Relaxed point defects in YBi3O6 (R-3)

Each is one defect in a periodic cell, named by the atoms that it adds and removes. Nearby atoms may have rearranged, and its site needn't be the most stable one. Unless it was free, the lattice is the bulk crystal's, which may come from another functional.

One interstitial Cl atom (Bi18ClO36Y6, atomic moments summing to 0.9 μB), loosely relaxed in r2SCAN:
61
Lattice="5.1894 -8.9883 0 -5.1894 -8.9883 0 0 0 -11.1256" pbc="T T T"
O 0.655 -2.087 -10.591
O -1.346 -13.316 -10.473
O 1.958 -12.487 -10.308
O -0.665 -10 -10.341
O 3.194 -9.107 -10.157
O 0.805 -16.541 -9.807
Bi 1.393 -3.934 -9.84
Bi 0.925 -8.432 -9.667
Bi -2.501 -5.473 -9.747
Y -0.07 -11.963 -9.312
O -0.606 -4.729 -9.082
Bi 3.32 -10.812 -8.875
Bi -0.795 -15.488 -8.849
O 1.718 -6.632 -8.768
Bi -2.426 -9.353 -8.654
O -0.885 -7.859 -8.386
O 1.282 -10.344 -8.331
O 0.462 -13.813 -8.141
O -1.58 -11.195 -7.9
Cl 0.524 -2.353 -7.431
Y 0.095 -6.04 -7.337
O 3.533 -9.588 -7.042
O -0.232 -16.094 -6.839
O -2.942 -9.215 -6.508
Bi 0.881 -14.431 -5.965
O -1.669 -5.53 -6.034
Bi 1.716 -9.778 -5.912
O 1.23 -4.787 -5.861
Bi -2.476 -11.39 -5.819
O 0.725 -7.62 -5.727
Y -5.127 -8.98 -5.638
O -0.911 -13.465 -5.029
O 1.936 -12.002 -4.986
Bi -1.391 -8.064 -5.024
Bi 2.572 -6.186 -5.033
Bi -1.133 -3.713 -5.044
O -0.84 -10.203 -4.757
O -4.158 -10.581 -4.372
O 3.255 -9.009 -4.431
O -4.2 -7.291 -4.411
Y 0.087 -11.967 -3.65
O -1.093 -4.419 -3.051
O 1.902 -6.08 -3.048
O -1.103 -7.711 -2.897
Bi 2.78 -8.795 -2.354
Bi -3.782 -6.988 -2.353
O 0.871 -13.58 -2.287
O -1.774 -11.918 -2.297
Bi 1.087 -2.197 -2.314
O 1.072 -10.509 -2.227
Y -0.014 -6.037 -1.883
O 4.158 -10.316 -1.778
O -0.589 -16.47 -1.641
O -3.451 -9.244 -1.604
Bi 2.608 -12.491 -1.47
Bi -1.709 -13.925 -1.41
Bi -0.826 -9.531 -1.441
O -1.879 -5.509 -0.653
O 1.357 -4.702 -0.701
O 0.431 -7.847 -0.591
Y 0.032 -0.098 -0.079

One interstitial Mg atom (Bi18MgO36Y6, charge +2), loosely relaxed in r2SCAN:
61
Lattice="5.1894 -8.9883 0 -5.1894 -8.9883 0 0 0 -11.1256" pbc="T T T"
Y -5.075 -9.057 -11.057
O -0.97 -13.795 -10.529
O 1.786 -12.089 -10.515
O -1.213 -10.451 -10.382
Bi 1.636 -4.038 -9.946
O 3.325 -8.819 -9.842
Bi 1.081 -8.085 -9.757
Bi -2.534 -5.898 -9.847
O -4.051 -7.482 -9.732
O -4.199 -10.484 -9.462
Y -0.079 -12.095 -9.294
Bi 3.202 -10.93 -9.09
O -0.947 -7.08 -9.048
O 1.77 -6.144 -9.045
Bi -0.809 -15.563 -8.897
O -0.264 -3.964 -8.877
Bi -2.447 -9.55 -8.648
O 0.437 -13.917 -8.096
O 1.273 -10.719 -8.121
O -1.782 -11.568 -7.873
Mg 0.473 -2.428 -7.663
Y 0.049 -5.725 -7.483
O 3.995 -10.628 -6.916
O -0.586 -16.071 -6.682
O -3.593 -9.957 -6.723
O 1.073 -3.945 -6.46
O -1.719 -5.821 -6.135
Bi 0.787 -14.475 -6.002
Bi 1.565 -9.993 -6.027
O 0.703 -7.357 -6.012
Bi -2.357 -11.674 -5.8
Y 5.114 -9.029 -5.556
Bi -1.573 -7.821 -5.286
O -0.865 -13.373 -5.083
O -0.421 -10.309 -5.15
Bi 2.48 -6.543 -5.079
Bi -1.073 -3.51 -5.091
O 1.974 -11.858 -4.907
O -3.807 -7.598 -4.607
O 3.15 -8.491 -4.506
O -0.023 -1.767 -4.187
Y 0.127 -11.9 -3.641
O -1.359 -7.371 -3.217
O 1.84 -6.618 -3.019
O -0.552 -4.218 -3.046
Bi -3.472 -7.123 -2.384
Bi 0.731 -2.581 -2.286
O 0.689 -13.651 -2.228
O -1.591 -11.71 -2.156
Bi 2.643 -8.527 -2.184
O 1.232 -10.664 -2.084
Y -0.044 -6.09 -1.883
Bi -1.292 -14.126 -1.48
Bi 2.492 -12.25 -1.378
O -3.352 -9.174 -1.396
O -0.712 -16.4 -1.349
Bi -1.178 -9.813 -1.288
O -0.887 -1.705 -1.092
O 1.04 -7.713 -0.691
O -2.011 -6.203 -0.747
O 0.947 -4.457 -0.736

One interstitial Mg atom (Bi18MgO36Y6), loosely relaxed in r2SCAN:
61
Lattice="5.1894 -8.9883 0 -5.1894 -8.9883 0 0 0 -11.1256" pbc="T T T"
Y -5.115 -9.016 -11.05
O -0.375 -10.187 -10.582
O -1.17 -13.601 -10.488
O 1.878 -12.356 -10.379
O 3.104 -8.944 -10.162
O -3.834 -7.375 -10.105
Bi 1.742 -3.877 -9.894
Bi 0.762 -8.449 -9.847
Bi -2.521 -5.664 -9.697
Y -0.095 -12.007 -9.258
Bi 3.277 -10.896 -9.128
O -0.87 -6.969 -9.072
O 0.573 -1.042 -9.086
Bi -1.054 -15.456 -8.893
O 2.047 -5.743 -8.763
O -0.234 -3.916 -8.802
Bi -3.035 -8.714 -8.244
O 0.263 -13.944 -8.12
O 1.249 -10.595 -8.133
O -1.986 -11.901 -8.026
Y 0.159 -5.721 -7.466
Mg 0.458 -2.385 -7.546
O 3.939 -10.605 -6.823
O -0.986 -16.098 -6.681
O -3.581 -10.121 -6.427
O 0.922 -3.955 -6.269
Bi 0.919 -14.817 -6.13
O 0.644 -7.525 -6.097
Bi -2.28 -11.807 -5.954
Bi 1.566 -10.044 -6.029
O -1.581 -5.76 -5.969
Y 5.027 -9.048 -5.492
O -0.466 -10.493 -5.277
Bi -1.372 -7.844 -5.258
O 1.886 -12.055 -5.109
Bi 2.601 -6.389 -5.116
Bi -1.117 -3.577 -4.982
O -0.821 -13.877 -4.856
O 3.142 -8.375 -4.443
O -4.068 -7.526 -4.42
O -0.303 -1.608 -3.94
Y 0.182 -12.173 -3.727
O -1.156 -7.441 -3.206
O 1.972 -6.529 -2.922
O -0.741 -4.21 -2.885
O 1.034 -10.476 -2.437
Bi 2.655 -8.508 -2.287
Bi -3.696 -7.139 -2.343
Bi 0.828 -2.373 -2.283
O 0.917 -13.706 -2.248
O -1.489 -11.863 -2.153
Y -0.004 -6.047 -1.854
Bi -0.817 -9.764 -1.56
O -3.623 -9.338 -1.602
O -0.609 -16.473 -1.532
Bi -1.521 -13.99 -1.473
Bi 2.619 -12.483 -1.339
O 0.66 -7.935 -0.788
O 1.498 -4.788 -0.734
O -0.611 -2.009 -0.738
O -1.823 -5.486 -0.577

One interstitial Mg atom (Bi18MgO36Y6, charge +1, atomic moments summing to 0.7 μB), loosely relaxed in r2SCAN:
61
Lattice="5.1894 -8.9883 0 -5.1894 -8.9883 0 0 0 -11.1256" pbc="T T T"
Y -5.152 -8.996 -11.076
O -0.38 -10.137 -10.568
O -1.092 -13.669 -10.516
O 1.909 -12.333 -10.415
O 3.062 -9.052 -10.268
O -3.737 -7.496 -10.054
Bi 1.742 -3.88 -9.917
Bi 0.837 -8.47 -9.85
Bi -2.516 -5.752 -9.675
Y -0.101 -12.009 -9.313
Bi 3.269 -10.983 -9.232
O -0.849 -6.99 -9.084
O 0.626 -1.104 -9.143
Bi -1.037 -15.432 -8.851
O -0.202 -3.94 -8.86
O 2.117 -5.674 -8.649
Bi -2.856 -8.992 -8.421
O 1.28 -10.63 -8.213
O 0.21 -13.891 -8.069
O -1.956 -11.712 -8.056
Y 0.148 -5.698 -7.474
Mg 0.393 -2.377 -7.543
O -0.819 -16.103 -6.665
O 3.904 -10.637 -6.747
O -3.608 -10.068 -6.478
O 0.814 -3.914 -6.268
Bi 1.59 -10.137 -6.095
Bi 0.78 -14.585 -5.978
Bi -2.272 -11.761 -5.973
O 0.673 -7.449 -6.031
O -1.564 -5.745 -5.966
Y 5.03 -9.057 -5.433
O -0.532 -10.478 -5.301
O 1.787 -12.142 -5.204
Bi -1.396 -7.8 -5.226
Bi 2.493 -6.548 -5.081
Bi -1.105 -3.587 -4.982
O -0.817 -13.671 -4.883
O 3.047 -8.514 -4.477
O -4.096 -7.452 -4.424
O -0.234 -1.632 -3.907
Y 0.156 -12.029 -3.672
O -1.2 -7.425 -3.171
O 1.892 -6.645 -2.965
O -0.684 -4.226 -2.84
O 0.958 -10.215 -2.57
O 0.898 -13.672 -2.274
Bi -3.705 -7.095 -2.329
Bi 2.526 -8.624 -2.247
Bi 0.862 -2.399 -2.25
O -1.435 -11.767 -2.063
Y 0.015 -6.073 -1.825
O -3.655 -9.328 -1.604
Bi -1.457 -14.048 -1.475
Bi -0.943 -9.688 -1.525
O -0.567 -16.303 -1.408
Bi 2.688 -12.55 -1.362
O 0.751 -7.962 -0.795
O 1.526 -4.894 -0.677
O -0.601 -2.061 -0.706
O -1.845 -5.511 -0.573

One interstitial Be atom (BeBi18O36Y6, charge +2), loosely relaxed in r2SCAN:
61
Lattice="5.1894 -8.9883 0 -5.1894 -8.9883 0 0 0 -11.1256" pbc="T T T"
Y -5.135 -9.065 -11.015
O -1.042 -13.776 -10.476
O 1.817 -12.146 -10.504
O -1.202 -10.425 -10.399
O 3.286 -8.921 -9.79
Bi -2.442 -5.851 -9.791
Bi 1.456 -4.062 -9.815
Bi 1.092 -8.171 -9.708
O -4.128 -7.631 -9.592
Y -0.064 -12.09 -9.319
O -0.637 -4.458 -9.302
O 0.77 -1.655 -9.185
Bi 3.33 -11.041 -9.029
O 1.716 -6.22 -8.983
Bi -0.803 -15.588 -8.865
O -1.055 -7.234 -8.852
Bi -2.541 -9.503 -8.706
O 0.407 -13.922 -8.084
O 1.363 -10.812 -8.064
O -1.641 -11.44 -7.871
Y 0.009 -5.733 -7.485
Be 0.532 -2.026 -7.476
O 4.203 -10.618 -6.95
O 0.904 -3.618 -7.015
O -3.627 -9.953 -6.74
O -0.626 -16.05 -6.629
Bi 0.781 -14.454 -6.005
Bi 1.466 -10.02 -6.032
O 0.696 -7.363 -5.998
O -1.663 -5.741 -6.009
Bi -2.351 -11.694 -5.919
Y 5.115 -8.98 -5.499
O -0.502 -10.405 -5.168
Bi -1.589 -7.755 -5.218
O -0.867 -13.383 -5.099
Bi 2.468 -6.562 -5.053
Bi -1.042 -3.448 -5.121
O 1.994 -11.882 -4.938
O 3.143 -8.487 -4.488
O -3.807 -7.555 -4.549
O -0.021 -1.713 -4.148
Y 0.13 -11.971 -3.619
O -1.359 -7.33 -3.16
O -0.467 -4.214 -3.078
O 1.852 -6.645 -2.985
Bi -3.474 -7.103 -2.287
Bi 0.761 -2.564 -2.267
O 0.674 -13.683 -2.189
Bi 2.637 -8.547 -2.154
O -1.576 -11.758 -2.146
O 1.209 -10.692 -2.084
Y -0.001 -6.057 -1.833
Bi -1.37 -14.084 -1.415
Bi 2.495 -12.274 -1.36
O -0.743 -16.455 -1.283
Bi -1.153 -9.824 -1.299
O -3.343 -9.18 -1.299
O -0.873 -1.768 -1.044
O -1.957 -6.188 -0.706
O 1.143 -4.462 -0.75
O 1.022 -7.759 -0.648

One interstitial Be atom (BeBi18O36Y6), loosely relaxed in r2SCAN:
61
Lattice="5.1894 -8.9883 0 -5.1894 -8.9883 0 0 0 -11.1256" pbc="T T T"
O -0.969 -10.282 -10.494
O -1.102 -13.657 -10.441
O 1.955 -12.02 -10.433
O 0.929 -1.617 -9.869
Bi -2.393 -5.788 -9.766
Bi 1.506 -3.887 -9.759
O 3.444 -8.948 -9.747
O -4.107 -7.523 -9.673
Bi 1.072 -8.173 -9.605
Y -0.011 -12.007 -9.338
O -0.586 -4.417 -9.256
O -0.97 -7.224 -8.96
Bi -0.876 -15.558 -8.913
Bi 3.526 -10.993 -8.886
Bi -2.611 -9.457 -8.913
O 1.779 -6.282 -8.784
O -1.833 -11.446 -8.148
O 0.169 -13.817 -7.993
O 1.443 -10.781 -8.041
Y 0.026 -5.721 -7.418
O -0.625 -16.194 -6.742
O -3.286 -9.591 -6.739
O 0.837 -3.742 -6.714
O 4.043 -10.705 -6.641
O -1.849 -6.049 -6.271
Bi -2.5 -11.532 -6.118
Bi 0.683 -14.546 -5.997
Bi 1.636 -10.153 -5.997
O 0.617 -7.34 -5.898
Be -0.151 -2.806 -5.916
Y -5.157 -9.005 -5.553
O 1.643 -12.125 -5.173
O -0.469 -10.366 -5.247
Bi -1.473 -7.997 -5.229
Bi 2.521 -6.548 -5.007
O -0.922 -13.741 -4.761
O 0.566 -2.025 -4.651
Bi -1.782 -4.431 -4.588
O -3.786 -7.656 -4.487
O 3.363 -8.433 -4.337
Y -0.062 -11.976 -3.661
O -1.233 -7.212 -3.177
O 1.874 -6.508 -2.982
O -0.406 -4.121 -2.799
Bi -3.331 -6.847 -2.466
Bi 0.821 -2.425 -2.457
O -1.749 -11.462 -2.323
O 1.188 -10.633 -2.269
Bi 2.677 -8.547 -2.149
O 0.597 -13.399 -1.931
Y 0.112 -5.971 -1.692
O 4.268 -10.289 -1.553
Bi -1.44 -14.045 -1.369
Bi 2.421 -12.204 -1.372
Bi -1.1 -9.636 -1.394
O -3.233 -8.867 -1.388
O -0.864 -16.232 -1.235
O -1.904 -5.934 -0.678
O 1.317 -4.322 -0.697
O 1.017 -7.65 -0.506
Y -5.073 -8.912 -0.06

One interstitial Be atom (BeBi18O36Y6, charge -1, atomic moments summing to 0.6 μB), loosely relaxed in r2SCAN:
61
Lattice="5.1894 -8.9883 0 -5.1894 -8.9883 0 0 0 -11.1256" pbc="T T T"
O -1.509 -12.925 -10.576
O 1.728 -12.569 -10.469
O -0.33 -10.098 -10.369
Bi 1.627 -3.718 -9.91
Bi 0.934 -8.426 -9.739
O -3.895 -7.858 -9.653
Bi -2.658 -5.484 -9.621
O 3.807 -8.098 -9.437
Y -0.01 -11.972 -9.16
O 1.541 -5.821 -9.189
O -0.919 -7.572 -8.909
O 0.288 -1.019 -8.892
Bi -2.486 -9.337 -8.822
Bi 3.578 -11.052 -8.674
O -1.021 -4.226 -8.654
Be 0.06 -17.333 -8.647
Bi -1.544 -15.206 -8.287
O 1.138 -13.512 -7.974
O -1.96 -11.947 -8.04
O 1.115 -10.326 -7.992
Y -0.041 -5.992 -7.532
O 0.006 -16.594 -7.272
O 3.804 -10.642 -6.608
O -2.993 -9.404 -6.603
O 0.656 -7.692 -6.099
O -1.832 -6.066 -6.129
O 0.965 -4.582 -6.12
Bi 1.146 -14.312 -6.026
Bi -2.424 -11.693 -5.999
Bi 1.453 -9.931 -5.945
Y -5.121 -9.076 -5.645
O -1.036 -13.439 -5.375
O -0.609 -10.53 -5.314
Bi 2.451 -6.246 -5.345
Bi -1.614 -8.074 -5.152
O 1.779 -12.413 -5.08
Bi -0.879 -3.605 -5.12
O 3.408 -8.346 -4.582
O -3.806 -7.787 -4.353
O 0.311 -1.929 -4.355
Y -0.006 -12.103 -3.715
O -0.585 -4.203 -3.014
O -1.326 -7.603 -2.866
O 1.969 -6.537 -2.713
O -1.924 -12.161 -2.571
O 0.805 -10.447 -2.482
Bi 2.757 -8.473 -2.542
Bi -3.597 -7.221 -2.316
O 0.629 -13.586 -2.174
Bi 0.884 -2.529 -2.218
Y -0.024 -6.034 -1.801
O -0.646 -16.628 -1.626
Bi -1.601 -13.954 -1.399
Bi 2.507 -12.493 -1.354
Bi -0.845 -9.585 -1.398
O -3.539 -9.225 -1.449
O 1.302 -4.464 -0.821
O -0.808 -1.951 -0.758
O 0.423 -7.927 -0.674
O -1.858 -5.392 -0.625
Y 5.158 -9.038 -0.003

One interstitial Be atom (BeBi18O36Y6, charge +1, atomic moments summing to 0.7 μB), loosely relaxed in r2SCAN:
61
Lattice="5.1894 -8.9883 0 -5.1894 -8.9883 0 0 0 -11.1256" pbc="T T T"
Y -5.026 -9.108 -10.912
O 1.83 -12.286 -10.558
O -1.056 -13.721 -10.455
O -0.743 -10.172 -10.354
O 3.33 -8.935 -9.786
Bi -2.487 -5.778 -9.832
Bi 1.403 -3.996 -9.788
Bi 1.084 -8.202 -9.698
O -4.166 -7.55 -9.548
Y -0.019 -12.07 -9.315
O -0.688 -4.459 -9.284
O 0.483 -1.773 -9.172
Bi 3.346 -11.043 -9.022
O -1.056 -7.225 -8.993
O 1.688 -6.179 -8.986
Bi -0.84 -15.55 -8.86
Bi -2.347 -9.36 -8.694
O 0.387 -13.898 -8.043
O -1.757 -11.556 -8.025
O 1.284 -10.775 -8.009
Y -0.013 -5.772 -7.517
Be 0.464 -2.036 -7.515
O 0.826 -3.655 -7.009
O 4.131 -10.637 -6.92
O -3.68 -10.016 -6.791
O -0.645 -16.064 -6.625
Bi 0.776 -14.488 -5.985
Bi -2.407 -11.713 -6.048
Bi 1.454 -10.038 -6.013
O 0.707 -7.387 -6.004
O -1.677 -5.805 -6.042
Y 5.114 -9.002 -5.52
O -0.539 -10.458 -5.222
Bi -1.567 -7.812 -5.231
Bi -1.064 -3.471 -5.128
O -0.884 -13.47 -5.037
Bi 2.479 -6.553 -5.036
O 1.956 -11.923 -4.908
O -3.789 -7.619 -4.561
O 3.213 -8.438 -4.428
O -0.037 -1.744 -4.176
Y 0.063 -11.99 -3.64
O -1.341 -7.346 -3.142
O -0.439 -4.225 -3.092
O 1.89 -6.62 -2.95
Bi -3.452 -7.147 -2.29
Bi 0.77 -2.554 -2.27
O 0.675 -13.658 -2.184
O 1.163 -10.67 -2.104
Bi 2.713 -8.518 -2.109
O -1.545 -11.751 -2.045
Y 0.011 -6.046 -1.826
Bi -1.352 -14.064 -1.382
Bi 2.471 -12.283 -1.422
Bi -0.998 -9.783 -1.305
O -3.299 -9.153 -1.283
O -0.718 -16.45 -1.21
O -0.843 -1.741 -1.057
O -1.986 -6.091 -0.75
O 1.105 -4.417 -0.743
O 1.008 -7.767 -0.642

One interstitial Be atom (BeBi18O36Y6, charge -2), loosely relaxed in r2SCAN:
61
Lattice="5.1894 -8.9883 0 -5.1894 -8.9883 0 0 0 -11.1256" pbc="T T T"
O -1.283 -13.142 -10.537
O 2.054 -12.121 -10.445
O -0.424 -9.988 -10.314
Bi -3.036 -6.545 -10.31
Bi 1.598 -3.998 -9.793
Bi 1.022 -8.446 -9.598
O 3.374 -8.428 -9.575
O -0.494 -1.717 -9.534
Y 0.047 -11.908 -9.267
O -0.424 -4.64 -9.063
O -4.654 -8.399 -8.932
Bi -0.847 -15.501 -8.787
O 1.995 -5.836 -8.807
Bi 3.309 -12.072 -8.695
Bi -2.386 -9.28 -8.676
Be 4.397 -9.383 -8.643
O 1.416 -10.274 -8.311
O -0.745 -8.107 -7.968
O 0.805 -13.401 -7.874
O -1.652 -11.352 -7.942
Y 0.079 -6.11 -7.448
O 3.926 -9.786 -7.153
O -0.57 -15.849 -6.65
O -3.036 -9.257 -6.589
O 1.517 -7.57 -6.454
Bi 1.931 -9.698 -6.26
O -1.656 -5.626 -6.075
Bi 0.996 -14.095 -5.924
Bi -2.431 -11.502 -5.932
O 1.065 -4.813 -5.861
Y -5.073 -8.84 -5.627
O -0.924 -13.085 -5.242
Bi 2.659 -6.225 -5.155
Bi -0.912 -3.743 -5.172
O 1.91 -12.198 -4.962
Bi -1.649 -8.026 -5.028
O -1.056 -10.219 -4.819
O 3.358 -8.605 -4.516
O 0.594 -1.73 -4.458
O -3.659 -7.67 -4.426
Y 0.066 -11.796 -3.666
O 1.701 -6.647 -3.179
O -0.693 -4.31 -3.177
O -1.384 -7.633 -2.812
Bi 2.626 -8.55 -2.45
Bi 0.916 -2.29 -2.42
O -1.814 -11.876 -2.337
O 0.894 -10.342 -2.262
O 0.589 -13.443 -2.136
Bi -3.661 -7.086 -2.107
Y -0.019 -6.03 -1.859
O -0.791 -16.522 -1.528
O -3.684 -9.352 -1.547
Bi -1.531 -13.815 -1.419
Bi 2.544 -12.407 -1.415
O 4.154 -10.572 -1.447
Bi -0.865 -9.448 -1.32
O -1.955 -5.419 -0.848
O 0.62 -7.903 -0.725
O 1.302 -4.684 -0.652
Y 5.005 -9.097 -0.058

One interstitial P atom (Bi18O36PY6, charge -3), loosely relaxed in r2SCAN:
61
Lattice="5.1894 -8.9883 0 -5.1894 -8.9883 0 0 0 -11.1256" pbc="T T T"
Y 5.086 -8.937 -11.101
O -1.14 -13.48 -10.535
O 1.97 -12.326 -10.453
O -0.368 -10.139 -10.418
O 3.06 -8.964 -10.176
Bi 1.617 -4.11 -9.82
Bi 0.946 -8.434 -9.699
Bi -2.398 -5.765 -9.651
O 0.697 -1.564 -9.749
O -4.251 -7.616 -9.535
O -0.44 -4.648 -9.382
Y 0.055 -12.024 -9.256
Bi 3.452 -11.074 -8.929
Bi -2.781 -9.418 -8.861
O 1.851 -6.028 -8.764
Bi -1.021 -15.66 -8.726
O -1.204 -7.355 -8.603
O 1.336 -10.33 -8.237
O -1.757 -11.388 -8.073
O -0.125 -13.885 -7.982
P 2.716 -13.196 -7.429
Y 0.017 -5.934 -7.404
O 3.747 -10.054 -6.914
O -3.397 -9.448 -6.819
O -0.63 -16.158 -6.656
O 1.188 -7.72 -6.344
Bi 1.744 -9.84 -6.099
Bi 0.771 -14.321 -6.003
Bi -2.421 -11.554 -6.012
O 1.305 -4.715 -6.018
Y 0.011 -0.055 -5.55
O -1.099 -5.923 -5.279
O -0.901 -13.152 -5.189
Bi 2.526 -6.346 -5.184
O -0.811 -10.326 -5.07
Bi -1.659 -8.009 -4.999
Bi -1.014 -3.758 -4.982
O 2.1 -12.474 -4.366
O 3.229 -8.827 -4.402
O -3.768 -7.675 -4.407
O 0.808 -1.725 -4.308
Y 0.127 -11.833 -3.665
O 1.713 -6.664 -3.202
O -1.289 -7.705 -2.929
O -0.377 -4.059 -2.882
O 1.007 -10.227 -2.396
Bi 2.665 -8.649 -2.323
Bi -3.621 -7.045 -2.252
Bi 0.905 -2.284 -2.284
O -1.603 -11.754 -2.196
O 0.654 -13.436 -2.052
Y 0.024 -6.051 -1.911
O 4.245 -10.305 -1.605
O -0.564 -16.261 -1.478
Bi -1.479 -13.891 -1.457
Bi 2.536 -12.521 -1.416
Bi -0.884 -9.581 -1.374
O -3.454 -9.006 -1.324
O -1.977 -5.562 -0.965
O 1.429 -4.769 -0.706
O 0.5 -7.846 -0.646

One interstitial P atom (Bi18O36PY6, charge -1), loosely relaxed in r2SCAN:
61
Lattice="5.1894 -8.9883 0 -5.1894 -8.9883 0 0 0 -11.1256" pbc="T T T"
O 1.697 -12.671 -10.513
O -0.949 -10.343 -10.531
O -1.321 -13.664 -10.358
O 0.818 -16.161 -10.161
O 0.512 -1.955 -10.068
Bi 1.166 -8.534 -9.874
Bi -2.74 -5.576 -9.803
Bi 1.372 -3.957 -9.686
O 3.706 -8.943 -9.509
O -0.586 -4.79 -9.355
Y -0.074 -12.074 -9.27
O 1.658 -6.687 -8.977
Bi -0.958 -15.588 -8.94
Bi -2.428 -9.444 -8.917
Bi 3.7 -11.013 -8.645
O -0.672 -8.227 -8.616
O 0.477 -13.931 -8.212
O -1.86 -11.332 -8.092
O 1.333 -10.862 -7.963
Y -0.094 -6.276 -7.631
O 1.039 -4.486 -6.829
O -0.324 -16.088 -6.748
O 3.737 -9.926 -6.726
O -3.041 -9.307 -6.698
O -2.087 -6.356 -6.62
P 0.109 -3.14 -6.625
Bi 0.905 -14.507 -6.056
Bi 1.579 -9.873 -6.089
Bi -2.506 -11.285 -5.909
O 0.481 -7.268 -5.695
Y -5.086 -8.914 -5.511
Bi -1.613 -7.935 -5.16
O -0.548 -10.506 -5.135
Bi 2.592 -6.284 -4.997
Bi -1.59 -4.11 -4.802
O -0.885 -13.777 -4.677
O 2.081 -11.535 -4.737
O -3.862 -7.178 -4.525
O 3.529 -8.131 -4.288
O -3.754 -10.173 -4.179
Y 0.065 -12.044 -3.636
O -1.488 -6.932 -3.112
O 1.9 -6.183 -2.969
O -0.563 -3.931 -2.921
O 1.48 -13.536 -2.675
Bi -3.466 -6.715 -2.358
O -1.739 -11.689 -2.287
Bi 2.597 -8.587 -2.342
Bi 1.12 -2.119 -2.32
O 1.006 -10.872 -1.874
O 4.215 -9.972 -1.808
Y -0.032 -5.903 -1.761
Bi -1.003 -9.716 -1.418
Bi -1.738 -14.091 -1.304
Bi 2.642 -12.224 -1.343
O -3.288 -9.277 -1.239
O 3.71 -7.349 -0.973
O 0.47 -7.784 -0.663
O -2.078 -5.702 -0.739
O 1.44 -4.598 -0.661
Y -0.008 -17.951 -0.039

One interstitial P atom (Bi18O36PY6, charge +1), loosely relaxed in r2SCAN:
61
Lattice="5.1894 -8.9883 0 -5.1894 -8.9883 0 0 0 -11.1256" pbc="T T T"
Y -5.036 -8.976 -11.117
O -1.404 -13.084 -10.51
O 1.95 -11.617 -10.527
O -0.792 -10.057 -10.343
O -3.986 -10.748 -10.183
O 0.758 -16.022 -10.071
Bi -2.356 -6.498 -10.119
Bi 1.667 -3.836 -9.807
Bi 1.062 -8.519 -9.688
O 3.799 -8.722 -9.48
Y 0.094 -11.939 -9.301
O 1.722 -6.555 -8.857
Bi 3.492 -10.898 -8.838
Bi -2.388 -9.463 -8.794
O -0.524 -4.575 -8.766
Bi -0.997 -15.579 -8.745
O -0.564 -8.175 -8.254
P -2.076 -4.575 -8.313
O 1.487 -10.386 -8.117
O -1.671 -11.327 -8.028
O 0.319 -13.663 -7.936
Y 0.205 -6.317 -7.344
O -2 -5.478 -7.006
O -0.491 -16.155 -6.711
O 3.823 -10.501 -6.592
O -3.205 -9.491 -6.639
Bi 0.731 -14.167 -5.958
Bi -2.53 -11.576 -5.968
Bi 1.783 -10.059 -5.91
O 0.965 -4.78 -5.82
O 0.883 -7.611 -5.672
Y -5.135 -9.018 -5.573
O -1.037 -13.236 -5.161
O 1.547 -12.121 -5.148
Bi -1.659 -8.182 -5.064
Bi -0.711 -3.605 -5.087
Bi 2.475 -6.416 -4.9
O -1.175 -10.254 -4.749
O 0.641 -2.052 -4.509
O 3.306 -8.738 -4.319
O -3.696 -8.031 -4.25
Y -0.111 -11.868 -3.576
O -1.222 -7.54 -3.03
O -0.365 -4.08 -3.003
O 1.894 -6.415 -2.867
O -2.088 -12.248 -2.513
O 1.224 -10.505 -2.374
Bi -3.618 -6.917 -2.362
Bi 2.805 -8.707 -2.243
Bi 0.984 -2.562 -2.214
O 0.464 -13.362 -2.02
Y -0.047 -5.986 -1.858
O -0.459 -16.571 -1.711
Bi -1.518 -14.013 -1.364
Bi 2.465 -12.13 -1.376
O 4.095 -10.367 -1.364
Bi -1.009 -9.361 -1.317
O -3.064 -8.576 -1.042
O -2.088 -5.504 -0.846
O 1.104 -4.334 -0.685
O 0.121 -7.736 -0.51

One interstitial P atom (Bi18O36PY6, charge +3), loosely relaxed in r2SCAN:
61
Lattice="5.1894 -8.9883 0 -5.1894 -8.9883 0 0 0 -11.1256" pbc="T T T"
Y -5.076 -8.866 -10.882
O -1.347 -13.312 -10.445
O 1.808 -12.55 -10.359
O -0.897 -10.208 -10.356
O 0.693 -15.911 -10.005
Bi 1.087 -8.446 -9.781
O 0.525 -1.788 -9.807
Bi 1.542 -3.996 -9.683
Bi -2.769 -5.538 -9.646
O 3.625 -8.575 -9.388
Y -0.016 -11.982 -9.196
O 1.49 -6.344 -9.234
Bi -1.051 -15.548 -8.742
Bi 3.832 -11.14 -8.741
Bi -2.374 -9.375 -8.697
O -0.616 -4.262 -8.733
O -0.722 -7.966 -8.577
O 1.15 -10.278 -8.176
O 0.835 -13.744 -8.051
O -1.896 -11.445 -8.07
Y 0.05 -6.098 -7.478
O -0.17 -16.199 -6.807
O -0.907 -1.744 -6.675
O -2.919 -9.336 -6.549
O -1.866 -6.115 -6.308
O 1.429 -4.782 -6.207
Bi 1.475 -9.835 -6.136
O 1.001 -7.623 -6.086
Bi 1.008 -14.51 -6.031
Bi -2.361 -11.653 -5.949
Y -4.933 -9.075 -5.585
O -0.425 -10.521 -5.334
O -0.975 -13.382 -5.177
Bi -1.639 -7.901 -5.107
Bi 2.559 -6.199 -5.104
Bi -0.964 -3.503 -5.108
O 2.144 -11.998 -4.724
O -3.695 -7.59 -4.448
O 0.716 -2.034 -4.428
O 4.097 -8.73 -3.786
Y 0.144 -12.032 -3.746
O -1.457 -6.944 -3.067
O 1.651 -6.199 -3.12
O -0.601 -3.869 -2.864
Bi 1.234 -8.562 -2.819
O -1.861 -11.884 -2.366
P 3.73 -8.719 -2.302
Bi 0.899 -2.421 -2.306
Bi -3.445 -6.89 -2.237
O 0.668 -13.503 -2.118
O 0.889 -10.682 -2.008
Y -0.127 -5.777 -1.74
O 4.169 -10.007 -1.541
O 4.332 -7.562 -1.487
Bi -1.632 -13.848 -1.362
Bi 2.348 -12.366 -1.329
Bi -1.238 -9.8 -1.259
O -3.287 -8.84 -1.083
O 0.359 -7.913 -0.945
O -2.14 -5.57 -0.695
O 1.297 -4.336 -0.684
